Crystal record: Sr2PtCo3 (R-3m)

This crystal was derived from Sr2PtPd3 (R-3m; itself a constructed crystal) by replacing Pd by Co.

How was it computed?
The geometry is from r2SCAN (our DFT code, 500 eV cutoff) under symmetry constraints. Values from the hybrid HSE06 (our DFT code) and PBEsol (our DFT code) follow a separate relaxation.

Computing times, on virtual CPUs of a shared Intel Xeon server
Method | k-points | One run
r2SCAN (our DFT code) | 9×9×9 | 1.7 min on 4 CPUs
PBEsol (our DFT code) | 9×9×9 | 2.9 min on 1 CPU
r2SCAN (our DFT code, second run) | 9×9×9 | 2.6 min on 6 CPUs
SCAN+rVV10 (VASP) | 9×9×9 | not given
HSE06 (our DFT code) | 7×7×7 | 3.2 min on 12 CPUs
PBEsol+DMFT (w2dynamics) | 10×10×10 | not given
One run is the wall time to compute the 6-atom cell from scratch, at fixed geometry with those k-points, plus any analysis of its bands, orbitals and charges, which differs between methods. DMFT's k-points and times are for primitive cells, which can have fewer atoms, and one run covers its bands and all the iterations of its loop.

r2SCAN tends to overstate a metal's moments. HSE06 tends to make a metal's bands too wide and its moments too large, so a GGA is often nearer to measurement. The density of states is a broadened average over interpolated bands, and can be 20% or more from the value at the Fermi level itself. Bulk Sr2PtCo3 was computed with parallel spins. At its relaxed geometry under PBEsol, one antiparallel start ends within 15 meV per magnetic atom, so the true order is left open. That test may not hold for r2SCAN, which finds much larger moments.

What does the calculation predict?
Formation energy (eV/atom): r2SCAN gives 0.015, HSE06 gives −0.168, PBEsol gives 0.041
Spin moment per atom (μB): r2SCAN gives 0.72, HSE06 gives 0.85, PBEsol gives 0.64
Volume per atom (Å³): r2SCAN gives 18.34, HSE06 gives 20.35, PBEsol gives 17.16
Bulk modulus (GPa): PBEsol gives 94
Density of states at E_F (states/eV per atom): r2SCAN gives 0.70, HSE06 gives 0.37, PBEsol gives 1.22
Shear modulus (GPa): PBEsol gives 35

It has no band gap in r2SCAN, and the states at the Fermi level are mainly Co d. It has none in HSE06 either. Dynamical mean-field theory (PBEsol+DMFT in w2dynamics; U = 7.3 eV and J = 0.88 eV on Co d) describes the paramagnet at 600 K. Such results depend on U and J. The paramagnet is a metal whose quasiparticles are damped, so its mass enhancement is rough. It has a mass enhancement of 3.9 and unscreened d moments of up to 1.2 μB.

What is known of its stability?
At 0 K, r2SCAN finds no imaginary vibration at the zone centre.

Where are the atoms?
The crystal is trigonal (R-3m). Its primitive cell in extended XYZ format, in Å:
6
Lattice="0 -4.7718 2.9795 -2.5803 -4.7718 -1.4897 2.5803 -4.7718 -1.4897" pbc="T T T"
Sr 0 -5.397 0
Sr 0 -8.918 0
Co 1.29 -2.386 -0.745
Co 0 -2.386 1.49
Co -1.29 -2.386 -0.745
Pt 0 0 0